Relaxed surfaces of InRhO4 (P21/c)

Miller indices refer to the conventional cell with roughly a = 5.7 Å, b = 4.7 Å, c = 5.5 Å, beta = 108.8°. A slab's termination, or an adsorbate's site, needn't be the most stable one. Unless it was free, the lattice is the bulk crystal's, which may come from another functional.

A (11-1) slab (12 In, 48 O and 12 Rh atoms), relaxed in r2SCAN:
72
Lattice="7.2655 0 0 -1.7232 11.7263 0 0 0 23.5716" pbc="T T F"
O 5.09 3.086 7.171
O 0.595 8.95 7.17
O 6.044 5.719 7.281
O 1.55 11.583 7.281
O 5.991 0.389 8.181
O 1.497 6.252 8.181
O 2.363 2.469 8.334
O 5.134 8.332 8.334
O 0.156 3.585 8.363
Rh 5.565 4.341 8.374
O 3.725 5.148 8.366
O 2.927 9.449 8.363
Rh 1.071 10.204 8.374
O -0.769 11.012 8.366
In 0.536 1.423 8.534
In 3.307 7.286 8.534
In 4.177 1.41 8.562
Rh 1.94 4.383 8.591
In -0.318 7.274 8.562
Rh 4.711 10.246 8.591
O 5.021 2.983 9.69
O 0.526 8.847 9.689
O 6.162 5.683 9.831
O 1.667 11.547 9.831
O 1.959 4.455 10.424
O 4.73 10.318 10.424
O 0.267 1.411 10.586
O 3.038 7.274 10.586
O 2.938 1.857 11.573
O 5.709 7.72 11.573
O 5.205 0.706 11.766
In 1.133 2.898 11.786
In 4.766 2.898 11.786
O 4.327 5.09 11.806
Rh 2.519 5.83 11.786
Rh 6.152 5.83 11.786
O 0.711 6.57 11.766
In 0.272 8.761 11.786
In 3.905 8.761 11.786
O -0.167 10.953 11.806
Rh 1.657 11.693 11.786
Rh 5.29 11.693 11.786
O 6.594 3.94 11.999
O 2.1 9.803 11.998
O 2 4.385 12.985
O 4.771 10.249 12.985
O 0.308 1.342 13.148
O 3.079 7.205 13.148
O 3.371 0.113 13.74
O 6.142 5.976 13.74
O 4.512 2.813 13.882
O 0.017 8.676 13.882
Rh 0.327 1.413 14.981
In 1.731 4.373 15.038
In 5.356 4.386 15.009
Rh 3.098 7.276 14.981
In 0.861 10.249 15.009
In 4.502 10.237 15.038
O 5.807 0.648 15.206
Rh 3.967 1.456 15.198
O 2.111 2.211 15.208
O -0.096 3.328 15.238
O 1.313 6.511 15.206
Rh -0.527 7.319 15.198
O 4.882 8.074 15.209
O 2.675 9.191 15.237
O 3.541 5.408 15.39
O -0.953 11.271 15.39
O 3.488 0.077 16.291
O 6.259 5.94 16.291
O 4.443 2.71 16.401
O -0.052 8.573 16.401

A (11-1) slab with O added as an adsorbate (12 In, 49 O and 12 Rh atoms, net moment 0.1 μB), relaxed in r2SCAN with the first 42 atoms held:
73
Lattice="7.2655 0 0 -1.7232 11.7263 0 0 0 23.5716" pbc="T T F"
O 5.09 3.086 5.921
O 0.595 8.95 5.92
O 6.044 5.719 6.031
O 1.55 11.583 6.031
O 5.991 0.389 6.931
O 1.497 6.252 6.931
O 2.363 2.469 7.084
O 0.156 3.585 7.113
Rh 5.565 4.341 7.124
O 3.725 5.148 7.116
O 5.134 8.332 7.084
O 2.927 9.449 7.113
Rh 1.071 10.204 7.124
O -0.769 11.012 7.116
In 0.536 1.423 7.284
In 4.177 1.41 7.312
Rh 1.94 4.383 7.341
In -0.318 7.274 7.312
In 3.307 7.286 7.284
Rh 4.711 10.246 7.341
O 5.021 2.983 8.44
O 0.526 8.847 8.439
O 6.162 5.683 8.581
O 1.667 11.547 8.581
O 1.959 4.455 9.174
O 4.73 10.318 9.174
O 0.267 1.411 9.336
O 3.038 7.274 9.336
O 2.938 1.857 10.323
O 5.709 7.72 10.323
O 5.205 0.706 10.516
In 1.133 2.898 10.536
In 4.766 2.898 10.536
Rh 2.519 5.83 10.536
Rh 6.152 5.83 10.536
O 0.711 6.57 10.516
In 0.272 8.761 10.536
In 3.905 8.761 10.536
Rh 1.657 11.693 10.536
Rh 5.29 11.693 10.536
O 4.327 5.09 10.556
O -0.167 10.953 10.556
O 6.592 3.947 10.731
O 2.097 9.804 10.757
O 2.021 4.373 11.735
O 4.767 10.245 11.728
O 0.273 1.33 11.89
O 3.083 7.207 11.899
O 3.392 0.139 12.507
O 6.148 5.984 12.49
O 4.479 2.814 12.647
O 0.011 8.691 12.635
Rh 3.114 7.296 13.732
Rh 0.358 1.415 13.781
O -0.077 3.366 13.791
In 5.346 4.398 13.762
In 1.646 4.504 13.76
In 4.569 10.199 13.782
In 0.898 10.258 13.751
O 5.879 0.611 13.971
Rh 4.117 1.422 13.978
O 1.315 6.58 13.961
Rh -0.527 7.337 13.952
O 4.895 8.062 13.979
O 2.71 9.213 13.978
O 3.519 5.407 14.135
O -0.917 11.236 14.085
O 2.195 2.247 14.163
O 6.284 5.933 15.032
O 3.581 0.054 15.059
O 4.617 2.677 15.176
O -0.05 8.589 15.155
O 1.489 1.873 15.337

A (11-1) slab with O added as an adsorbate (12 In, 49 O and 12 Rh atoms, net moment 0.7 μB), relaxed in r2SCAN with the first 42 atoms held:
73
Lattice="7.2655 0 0 -1.7232 11.7263 0 0 0 23.5716" pbc="T T F"
O 5.09 3.086 5.921
O 0.595 8.95 5.92
O 6.044 5.719 6.031
O 1.55 11.583 6.031
O 5.991 0.389 6.931
O 1.497 6.252 6.931
O 2.363 2.469 7.084
O 0.156 3.585 7.113
Rh 5.565 4.341 7.124
O 3.725 5.148 7.116
O 5.134 8.332 7.084
O 2.927 9.449 7.113
Rh 1.071 10.204 7.124
O -0.769 11.012 7.116
In 0.536 1.423 7.284
In 4.177 1.41 7.312
Rh 1.94 4.383 7.341
In -0.318 7.274 7.312
In 3.307 7.286 7.284
Rh 4.711 10.246 7.341
O 5.021 2.983 8.44
O 0.526 8.847 8.439
O 6.162 5.683 8.581
O 1.667 11.547 8.581
O 1.959 4.455 9.174
O 4.73 10.318 9.174
O 0.267 1.411 9.336
O 3.038 7.274 9.336
O 2.938 1.857 10.323
O 5.709 7.72 10.323
O 5.205 0.706 10.516
In 1.133 2.898 10.536
In 4.766 2.898 10.536
Rh 2.519 5.83 10.536
Rh 6.152 5.83 10.536
O 0.711 6.57 10.516
In 0.272 8.761 10.536
In 3.905 8.761 10.536
Rh 1.657 11.693 10.536
Rh 5.29 11.693 10.536
O 4.327 5.09 10.556
O -0.167 10.953 10.556
O 6.581 3.936 10.771
O 2.101 9.804 10.764
O 2.025 4.381 11.714
O 4.814 10.212 11.714
O 0.403 1.272 11.895
O 3.075 7.193 11.899
O 3.16 0.103 12.487
O 6.137 6.035 12.465
O 4.393 2.819 12.722
O -0.001 8.667 12.656
O 5.727 0.52 13.485
O -0.095 3.371 13.645
In 5.397 4.436 13.602
Rh 3.093 7.224 13.735
Rh 3.977 1.281 13.842
Rh 0.232 1.381 13.776
In 1.786 4.271 13.767
In 4.484 10.16 13.765
O 1.322 6.452 13.947
In 0.788 10.204 13.867
Rh -0.512 7.288 13.959
O 4.877 8.026 13.995
O 2.642 9.136 13.97
O 2.071 2.123 14.132
O 3.57 5.333 14.15
O -1.041 11.231 14.262
O 6.272 5.884 15.022
O 1.873 11.684 15.026
O -0.036 8.509 15.197
O 5.245 2.19 15.465
O 6.465 1.815 15.569

A (11-1) slab with O2H added as an adsorbate (1 H, 12 In, 50 O and 12 Rh atoms, net moment 1.1 μB), relaxed in r2SCAN with the first 42 atoms held:
75
Lattice="7.2655 0 0 -1.7232 11.7263 0 0 0 23.5716" pbc="T T F"
O 5.09 3.086 5.921
O 0.595 8.95 5.92
O 6.044 5.719 6.031
O 1.55 11.583 6.031
O 5.991 0.389 6.931
O 1.497 6.252 6.931
O 2.363 2.469 7.084
O 0.156 3.585 7.113
Rh 5.565 4.341 7.124
O 3.725 5.148 7.116
O 5.134 8.332 7.084
O 2.927 9.449 7.113
Rh 1.071 10.204 7.124
O -0.769 11.012 7.116
In 0.536 1.423 7.284
In 4.177 1.41 7.312
Rh 1.94 4.383 7.341
In -0.318 7.274 7.312
In 3.307 7.286 7.284
Rh 4.711 10.246 7.341
O 5.021 2.983 8.44
O 0.526 8.847 8.439
O 6.162 5.683 8.581
O 1.667 11.547 8.581
O 1.959 4.455 9.174
O 4.73 10.318 9.174
O 0.267 1.411 9.336
O 3.038 7.274 9.336
O 2.938 1.857 10.323
O 5.709 7.72 10.323
O 5.205 0.706 10.516
In 1.133 2.898 10.536
In 4.766 2.898 10.536
Rh 2.519 5.83 10.536
Rh 6.152 5.83 10.536
O 0.711 6.57 10.516
In 0.272 8.761 10.536
In 3.905 8.761 10.536
Rh 1.657 11.693 10.536
Rh 5.29 11.693 10.536
O 4.327 5.09 10.556
O -0.167 10.953 10.556
O 6.591 3.937 10.754
O 2.1 9.812 10.769
O 1.998 4.377 11.723
O 4.768 10.25 11.73
O 0.312 1.337 11.905
O 3.046 7.203 11.92
O 3.366 0.122 12.485
O 6.154 5.977 12.484
O 4.513 2.788 12.633
O 0.053 8.691 12.627
Rh 0.313 1.423 13.739
In 5.355 4.383 13.734
In 0.814 10.304 13.695
In 1.717 4.352 13.774
In 4.585 10.226 13.765
O 5.799 0.63 13.945
Rh 3.101 7.21 13.871
Rh -0.522 7.316 13.944
O 4.899 8.09 13.873
Rh 3.965 1.45 13.956
O 2.102 2.208 13.972
O -0.115 3.328 13.984
O 1.294 6.457 13.955
O 3.538 5.314 14.099
O 2.666 9.275 14.154
O -0.95 11.299 14.19
O 3.47 0.068 15.041
O 6.211 5.964 15.038
O -0.022 8.573 15.129
O 4.456 2.681 15.166
H 2.698 9.213 15.158
O 3.168 7.24 15.868
O 3.151 8.373 16.454

A (11-1) slab with O2H added as an adsorbate (1 H, 12 In, 50 O and 12 Rh atoms, net moment 1.3 μB), relaxed in r2SCAN with the first 42 atoms held:
75
Lattice="7.2655 0 0 -1.7232 11.7263 0 0 0 23.5716" pbc="T T F"
O 5.09 3.086 5.921
O 0.595 8.95 5.92
O 6.044 5.719 6.031
O 1.55 11.583 6.031
O 5.991 0.389 6.931
O 1.497 6.252 6.931
O 2.363 2.469 7.084
O 0.156 3.585 7.113
Rh 5.565 4.341 7.124
O 3.725 5.148 7.116
O 5.134 8.332 7.084
O 2.927 9.449 7.113
Rh 1.071 10.204 7.124
O -0.769 11.012 7.116
In 0.536 1.423 7.284
In 4.177 1.41 7.312
Rh 1.94 4.383 7.341
In -0.318 7.274 7.312
In 3.307 7.286 7.284
Rh 4.711 10.246 7.341
O 5.021 2.983 8.44
O 0.526 8.847 8.439
O 6.162 5.683 8.581
O 1.667 11.547 8.581
O 1.959 4.455 9.174
O 4.73 10.318 9.174
O 0.267 1.411 9.336
O 3.038 7.274 9.336
O 2.938 1.857 10.323
O 5.709 7.72 10.323
O 5.205 0.706 10.516
In 1.133 2.898 10.536
In 4.766 2.898 10.536
Rh 2.519 5.83 10.536
Rh 6.152 5.83 10.536
O 0.711 6.57 10.516
In 0.272 8.761 10.536
In 3.905 8.761 10.536
Rh 1.657 11.693 10.536
Rh 5.29 11.693 10.536
O 4.327 5.09 10.556
O -0.167 10.953 10.556
O 2.099 9.799 10.74
O 6.592 3.938 10.773
O 2.002 4.387 11.739
O 4.772 10.25 11.738
O 0.303 1.34 11.888
O 3.071 7.203 11.901
O 3.363 0.078 12.487
O 6.141 5.996 12.486
O 4.498 2.815 12.649
O 0.012 8.676 12.638
Rh 0.315 1.407 13.726
In 5.387 4.396 13.692
Rh 3.098 7.289 13.738
In 1.742 4.369 13.795
In 0.839 10.241 13.787
In 4.471 10.255 13.788
Rh 3.916 1.421 13.901
O 2.105 2.188 13.887
O 5.792 0.664 13.954
O -0.089 3.323 13.989
O 1.315 6.51 13.969
Rh -0.529 7.325 13.956
O 4.875 8.088 13.979
O 2.66 9.2 13.987
O -0.973 11.273 14.145
O 3.561 5.397 14.182
O 3.483 0.075 15.042
O 6.246 5.937 15.033
O -0.056 8.572 15.168
O 4.481 2.731 15.258
O 3.361 3.249 16.033
H 3.794 5.052 15.979
O 3.855 4.373 16.695
